Relaxed structures from a DFT study of the etch step (*Si)2SiF2 + HF(g) + NH3(g) → (*Si)SiF3 + *SiH + NH3(g) (HF breaking the Si-Si back bond, with NH3 as the proton's relay; once the site has reacted with 1 HF) on Si(100)-(2×1), with one H on each dimer atom

They can include metastable forms and reference structures, such as a clean host or a free molecule. Learned potentials proposed many of the starting structures, and made any amorphous part.

A slab (F2H24Si56), relaxed in r2SCAN+rVV10 with the first 32 atoms held:
82
Lattice="10.8715 0 0 0 10.8715 0 0 0 27.5" pbc="T T F"
H 0.806 0.806 6.005
H 6.239 0.804 6
H 1.912 1.912 6.005
H 7.35 1.914 6
H 3.524 3.524 6.005
H 8.957 3.522 6
H 4.63 4.63 6.005
H 10.068 4.632 6
H 0.804 6.239 6
H 6.242 6.242 6.005
H 7.348 7.348 6.005
H 1.914 7.35 6
H 3.522 8.957 6
H 8.959 8.959 6.005
H 4.632 10.068 6
H 10.066 10.066 6.005
Si 0 0 6.928
Si 5.436 0 6.928
Si 2.718 2.718 6.928
Si 8.154 2.718 6.928
Si 0 5.436 6.928
Si 5.436 5.436 6.928
Si 2.718 8.154 6.928
Si 8.154 8.154 6.928
Si 4.077 1.359 8.287
Si 9.513 1.359 8.287
Si 1.359 4.077 8.287
Si 6.795 4.077 8.287
Si 4.077 6.795 8.287
Si 9.513 6.795 8.287
Si 1.359 9.513 8.287
Si 6.795 9.513 8.287
Si 8.13 0.023 9.643
Si 5.462 2.692 9.645
Si 10.868 2.734 9.644
Si 8.16 5.42 9.642
Si 2.692 5.462 9.645
Si 0.022 8.132 9.643
Si 5.42 8.157 9.644
Si 2.734 10.866 9.642
Si 4.076 4.078 10.915
Si 9.512 9.513 10.917
Si 1.386 1.382 10.96
Si 9.513 4.079 11.039
Si 6.772 6.768 10.961
Si 4.075 9.512 11.039
Si 6.797 1.357 11.086
Si 1.356 6.798 11.084
Si 0.004 0.004 12.234
Si 8.15 8.15 12.234
Si 2.765 2.752 12.296
Si 5.401 5.389 12.296
Si 8.183 2.733 12.451
Si 10.836 5.436 12.453
Si 2.718 8.189 12.453
Si 5.421 10.842 12.451
Si 9.588 1.288 13.714
Si 4.032 1.394 13.74
Si 1.374 4.006 13.717
Si 6.759 4.122 13.74
Si 4.147 6.779 13.717
Si 9.433 6.876 13.727
Si 6.866 9.438 13.715
Si 1.277 9.592 13.727
Si 10.354 8.671 14.944
Si 8.658 10.368 14.923
Si 2.213 0.501 14.952
Si 0.498 2.199 14.956
Si 2.64 5.514 14.987
Si 7.653 5.941 14.952
Si 5.954 7.655 14.956
Si 5.588 2.565 15.057
H 6.605 1.549 15.459
F 1.608 6.546 15.657
F 3.336 4.818 16.244
H 2.576 0.122 16.349
H 0.117 2.58 16.347
H 5.024 3.13 16.305
H 8.032 5.578 16.349
H 5.574 8.036 16.347
H 8.291 10.735 16.322
H 10.686 8.34 16.356

A slab (F3H28NSi56), relaxed in r2SCAN+rVV10 with the first 32 atoms held:
88
Lattice="10.8715 0 0 0 10.8715 0 0 0 27.5" pbc="T T F"
H 0.806 0.806 6.005
H 6.239 0.804 6
H 1.912 1.912 6.005
H 7.35 1.914 6
H 3.524 3.524 6.005
H 8.957 3.522 6
H 4.63 4.63 6.005
H 10.068 4.632 6
H 0.804 6.239 6
H 6.242 6.242 6.005
H 7.348 7.348 6.005
H 1.914 7.35 6
H 3.522 8.957 6
H 8.959 8.959 6.005
H 4.632 10.068 6
H 10.066 10.066 6.005
Si 0 0 6.928
Si 5.436 0 6.928
Si 2.718 2.718 6.928
Si 8.154 2.718 6.928
Si 0 5.436 6.928
Si 5.436 5.436 6.928
Si 2.718 8.154 6.928
Si 8.154 8.154 6.928
Si 4.077 1.359 8.287
Si 9.513 1.359 8.287
Si 1.359 4.077 8.287
Si 6.795 4.077 8.287
Si 4.077 6.795 8.287
Si 9.513 6.795 8.287
Si 1.359 9.513 8.287
Si 6.795 9.513 8.287
Si 8.13 0.021 9.642
Si 5.462 2.691 9.644
Si 10.869 2.733 9.642
Si 8.156 5.423 9.643
Si 2.693 5.463 9.644
Si 0.023 8.133 9.643
Si 5.418 8.158 9.647
Si 2.735 10.862 9.642
Si 4.078 4.078 10.912
Si 9.511 9.513 10.919
Si 1.381 1.373 10.955
Si 9.514 4.082 11.034
Si 6.765 6.767 10.966
Si 4.073 9.51 11.047
Si 6.791 1.349 11.084
Si 1.369 6.81 11.084
Si 8.147 8.15 12.234
Si 0.006 10.869 12.24
Si 2.771 2.737 12.278
Si 5.385 5.396 12.305
Si 8.178 2.728 12.434
Si 10.848 5.444 12.435
Si 2.723 8.196 12.477
Si 5.418 10.837 12.463
Si 9.577 1.292 13.7
Si 4.023 1.392 13.746
Si 1.38 3.995 13.682
Si 6.764 4.118 13.718
Si 9.448 6.878 13.713
Si 6.861 9.426 13.727
Si 4.152 6.789 13.755
Si 1.289 9.609 13.753
Si 0.48 2.221 14.931
Si 7.68 5.923 14.927
Si 10.348 8.684 14.934
Si 8.65 10.378 14.919
Si 2.192 0.534 14.972
Si 2.589 5.527 14.963
Si 5.985 7.628 14.978
Si 5.549 2.614 15.05
F 1.439 6.497 15.547
H 6.531 1.626 15.59
F 3.254 8.696 15.883
H 4.914 3.269 16.222
H 0.093 2.63 16.315
F 3.198 4.95 16.34
H 8.069 5.546 16.321
H 8.292 10.746 16.321
H 2.515 0.256 16.397
H 5.706 7.966 16.4
H 10.653 8.353 16.358
H 2.966 8.264 16.757
H 1.492 7.468 17.87
H 2.88 6.615 17.974
N 2.497 7.555 17.965
H 2.703 7.998 18.851

A slab (F3H28NSi56), relaxed in r2SCAN+rVV10 with the first 32 atoms held:
88
Lattice="10.8715 0 0 0 10.8715 0 0 0 27.5" pbc="T T F"
H 0.806 0.806 6.005
H 6.239 0.804 6
H 1.912 1.912 6.005
H 7.35 1.914 6
H 3.524 3.524 6.005
H 8.957 3.522 6
H 4.63 4.63 6.005
H 10.068 4.632 6
H 0.804 6.239 6
H 6.242 6.242 6.005
H 7.348 7.348 6.005
H 1.914 7.35 6
H 3.522 8.957 6
H 8.959 8.959 6.005
H 4.632 10.068 6
H 10.066 10.066 6.005
Si 0 0 6.928
Si 5.436 0 6.928
Si 2.718 2.718 6.928
Si 8.154 2.718 6.928
Si 0 5.436 6.928
Si 5.436 5.436 6.928
Si 2.718 8.154 6.928
Si 8.154 8.154 6.928
Si 4.077 1.359 8.287
Si 9.513 1.359 8.287
Si 1.359 4.077 8.287
Si 6.795 4.077 8.287
Si 4.077 6.795 8.287
Si 9.513 6.795 8.287
Si 1.359 9.513 8.287
Si 6.795 9.513 8.287
Si 2.733 -0.001 9.638
Si 8.127 0.024 9.643
Si 5.458 2.693 9.647
Si 10.87 2.734 9.646
Si 8.165 5.418 9.643
Si 2.693 5.458 9.646
Si 0.02 8.129 9.641
Si 5.421 8.157 9.643
Si 4.07 4.071 10.923
Si 9.51 9.511 10.911
Si 1.387 1.383 10.963
Si 9.52 4.078 11.047
Si 6.774 6.765 10.957
Si 4.079 9.523 11.03
Si 6.792 1.359 11.088
Si 1.354 6.794 11.082
Si 0 0.002 12.224
Si 8.15 8.148 12.231
Si 2.764 2.744 12.315
Si 5.402 5.387 12.291
Si 8.179 2.735 12.449
Si 2.71 8.207 12.427
Si 10.851 5.428 12.47
Si 5.415 10.847 12.458
Si 9.592 1.292 13.7
Si 6.749 4.116 13.745
Si 4.148 6.813 13.677
Si 9.433 6.872 13.724
Si 6.87 9.442 13.712
Si 1.28 9.601 13.716
Si 4.023 1.385 13.768
Si 1.389 3.997 13.756
Si 7.645 5.942 14.944
Si 5.95 7.661 14.944
Si 10.36 8.67 14.928
Si 8.666 10.372 14.915
Si 2.203 0.487 14.985
Si 0.488 2.182 14.976
Si 2.705 5.519 14.969
Si 5.599 2.547 15.072
H 6.637 1.526 15.404
F 1.662 6.48 15.751
F 3.543 4.905 16.182
H 0.005 2.553 16.334
H 8.022 5.588 16.347
H 5.556 8.033 16.335
H 10.699 8.334 16.34
H 8.307 10.733 16.317
H 2.559 0.038 16.357
H 5.08 3.078 16.351
F 2.515 2.545 17.319
H 1.287 5.375 17.631
H 2.036 3.338 17.662
N 1.23 4.557 18.228
H 0.249 4.332 18.343
H 1.59 4.821 19.138

A slab (F3H28NSi56), relaxed in r2SCAN+rVV10 with the first 32 atoms held:
88
Lattice="10.8715 0 0 0 10.8715 0 0 0 27.5" pbc="T T F"
H 0.806 0.806 6.005
H 6.239 0.804 6
H 1.912 1.912 6.005
H 7.35 1.914 6
H 3.524 3.524 6.005
H 8.957 3.522 6
H 4.63 4.63 6.005
H 10.068 4.632 6
H 0.804 6.239 6
H 6.242 6.242 6.005
H 7.348 7.348 6.005
H 1.914 7.35 6
H 3.522 8.957 6
H 8.959 8.959 6.005
H 4.632 10.068 6
H 10.066 10.066 6.005
Si 0 0 6.928
Si 5.436 0 6.928
Si 2.718 2.718 6.928
Si 8.154 2.718 6.928
Si 0 5.436 6.928
Si 5.436 5.436 6.928
Si 2.718 8.154 6.928
Si 8.154 8.154 6.928
Si 4.077 1.359 8.287
Si 9.513 1.359 8.287
Si 1.359 4.077 8.287
Si 6.795 4.077 8.287
Si 4.077 6.795 8.287
Si 9.513 6.795 8.287
Si 1.359 9.513 8.287
Si 6.795 9.513 8.287
Si 8.129 0.027 9.643
Si 5.461 2.695 9.647
Si 10.868 2.733 9.643
Si 8.154 5.42 9.639
Si 2.695 5.461 9.646
Si 0.024 8.133 9.641
Si 5.419 8.155 9.646
Si 2.736 10.86 9.643
Si 4.083 4.084 10.923
Si 9.514 9.516 10.912
Si 1.388 1.379 10.957
Si 9.502 4.075 11.03
Si 6.77 6.767 10.964
Si 4.075 9.505 11.047
Si 6.795 1.361 11.088
Si 1.36 6.799 11.082
Si 0.006 0.004 12.231
Si 8.15 8.154 12.225
Si 2.767 2.751 12.29
Si 5.411 5.388 12.315
Si 10.818 5.443 12.428
Si 5.419 10.846 12.45
Si 8.179 2.738 12.458
Si 2.727 8.173 12.471
Si 9.583 1.283 13.712
Si 4.038 1.404 13.744
Si 1.343 4.005 13.676
Si 9.423 6.873 13.716
Si 6.861 9.433 13.703
Si 1.282 9.592 13.725
Si 6.77 4.129 13.768
Si 4.158 6.763 13.756
Si 2.212 0.508 14.944
Si 0.493 2.204 14.943
Si 10.354 8.665 14.929
Si 8.654 10.36 14.916
Si 2.628 5.455 14.97
Si 7.668 5.949 14.985
Si 5.971 7.664 14.98
Si 5.602 2.558 15.071
H 6.62 1.521 15.42
F 1.664 6.503 15.736
F 3.229 4.617 16.193
H 2.568 0.129 16.345
H 0.122 2.601 16.333
H 5.06 3.088 16.341
H 5.593 8.139 16.34
H 10.691 8.326 16.341
H 8.294 10.721 16.318
H 8.122 5.593 16.355
F 5.643 5.626 17.317
H 3.045 7.326 17.566
H 4.824 6.061 17.659
N 3.53 6.731 18.228
H 2.887 5.987 18.474
H 3.707 7.277 19.061

A slab (F3H28NSi56), relaxed in r2SCAN+rVV10 with the first 32 atoms held:
88
Lattice="10.8715 0 0 0 10.8715 0 0 0 27.5" pbc="T T F"
H 0.806 0.806 6.005
H 6.239 0.804 6
H 1.912 1.912 6.005
H 7.35 1.914 6
H 3.524 3.524 6.005
H 8.957 3.522 6
H 4.63 4.63 6.005
H 10.068 4.632 6
H 0.804 6.239 6
H 6.242 6.242 6.005
H 7.348 7.348 6.005
H 1.914 7.35 6
H 3.522 8.957 6
H 8.959 8.959 6.005
H 4.632 10.068 6
H 10.066 10.066 6.005
Si 0 0 6.928
Si 5.436 0 6.928
Si 2.718 2.718 6.928
Si 8.154 2.718 6.928
Si 0 5.436 6.928
Si 5.436 5.436 6.928
Si 2.718 8.154 6.928
Si 8.154 8.154 6.928
Si 4.077 1.359 8.287
Si 9.513 1.359 8.287
Si 1.359 4.077 8.287
Si 6.795 4.077 8.287
Si 4.077 6.795 8.287
Si 9.513 6.795 8.287
Si 1.359 9.513 8.287
Si 6.795 9.513 8.287
Si 8.131 0.023 9.641
Si 5.462 2.696 9.645
Si 10.868 2.734 9.643
Si 8.152 5.422 9.643
Si 2.693 5.462 9.645
Si 0.027 8.13 9.641
Si 5.418 8.158 9.646
Si 2.735 10.861 9.641
Si 4.08 4.083 10.919
Si 9.518 9.513 10.911
Si 1.385 1.376 10.954
Si 9.51 4.082 11.033
Si 6.762 6.767 10.969
Si 4.072 9.507 11.046
Si 6.796 1.358 11.082
Si 1.361 6.799 11.088
Si 0.005 0.003 12.234
Si 8.159 8.147 12.221
Si 2.77 2.741 12.282
Si 5.378 5.406 12.321
Si 8.183 2.734 12.445
Si 10.838 5.432 12.444
Si 5.423 10.844 12.446
Si 2.72 8.185 12.473
Si 9.588 1.292 13.711
Si 4.03 1.39 13.738
Si 1.382 3.996 13.69
Si 6.761 4.128 13.731
Si 9.446 6.882 13.72
Si 6.878 9.44 13.69
Si 1.277 9.596 13.734
Si 4.13 6.786 13.784
Si 0.502 2.204 14.944
Si 7.661 5.949 14.934
Si 10.352 8.678 14.949
Si 8.655 10.372 14.914
Si 2.213 0.502 14.959
Si 5.573 2.588 15.049
Si 2.567 5.523 15.008
Si 5.978 7.676 14.953
H 6.574 1.592 15.53
F 1.409 6.474 15.567
H 0.122 2.599 16.332
H 4.973 3.196 16.264
F 3.17 4.79 16.3
H 8.033 5.584 16.338
H 5.701 8.105 16.349
H 8.274 10.741 16.309
H 2.575 0.128 16.357
H 10.673 8.351 16.363
F 3.369 7.576 17.147
H 4.005 7 17.633
H 4.732 5.083 17.921
H 5.965 6.146 18.082
N 4.991 5.984 18.308
H 4.914 5.923 19.316

A slab (F3H25Si56), relaxed in r2SCAN+rVV10 with the first 32 atoms held:
84
Lattice="10.8715 0 0 0 10.8715 0 0 0 27.5" pbc="T T F"
H 0.806 0.806 6.006
H 6.239 0.804 6
H 1.912 1.912 6.006
H 7.35 1.914 6
H 3.524 3.524 6.006
H 8.957 3.522 6
H 4.63 4.63 6.006
H 10.068 4.632 6
H 0.804 6.239 6
H 6.242 6.242 6.006
H 7.348 7.348 6.006
H 1.914 7.35 6
H 3.522 8.957 6
H 8.959 8.959 6.006
H 4.632 10.068 6
H 10.066 10.066 6.006
Si 0 0 6.928
Si 5.436 0 6.928
Si 2.718 2.718 6.928
Si 8.154 2.718 6.928
Si 0 5.436 6.928
Si 5.436 5.436 6.928
Si 2.718 8.154 6.928
Si 8.154 8.154 6.928
Si 4.077 1.359 8.287
Si 9.513 1.359 8.287
Si 1.359 4.077 8.287
Si 6.795 4.077 8.287
Si 4.077 6.795 8.287
Si 9.513 6.795 8.287
Si 1.359 9.513 8.287
Si 6.795 9.513 8.287
Si 8.13 0.023 9.64
Si -0.001 2.734 9.649
Si 5.453 2.69 9.646
Si 8.174 5.415 9.622
Si 2.692 5.458 9.645
Si 0.026 8.123 9.641
Si 5.413 8.168 9.641
Si 2.729 0.007 9.664
Si 4.085 4.09 10.924
Si 6.814 6.792 10.91
Si 9.525 9.518 10.904
Si 1.397 1.422 11
Si 9.499 4.067 11.035
Si 6.784 1.348 11.08
Si 1.349 6.777 11.089
Si 4.058 9.498 11.061
Si 5.478 5.409 12.222
Si 8.156 8.166 12.222
Si 0.017 10.865 12.226
Si 8.17 2.714 12.444
Si 2.779 2.812 12.367
Si 10.803 5.428 12.454
Si 2.708 8.145 12.476
Si 5.408 10.845 12.458
Si 4.224 6.747 13.65
Si 9.542 1.23 13.685
Si 6.767 4.129 13.714
Si 9.416 6.882 13.722
Si 6.842 9.42 13.707
Si 1.272 9.57 13.729
Si 4.031 1.401 13.763
Si 1.275 3.993 13.779
H 3.55 5.679 14.442
Si 2.202 0.48 14.945
Si 0.431 2.111 14.929
Si 5.955 7.634 14.947
Si 10.334 8.673 14.947
Si 8.616 10.346 14.92
Si 7.656 5.933 14.953
Si 5.444 2.742 15.071
F 1.839 6.818 15.641
Si 1.554 5.254 15.72
H 6.364 1.863 15.851
H 4.654 3.553 16.035
H 2.55 0.112 16.348
H 0.064 2.47 16.329
H 8.04 5.562 16.344
H 5.542 8.023 16.326
H 8.248 10.749 16.309
F 0.116 5.208 16.4
H 10.658 8.333 16.358
F 2.562 4.677 16.792
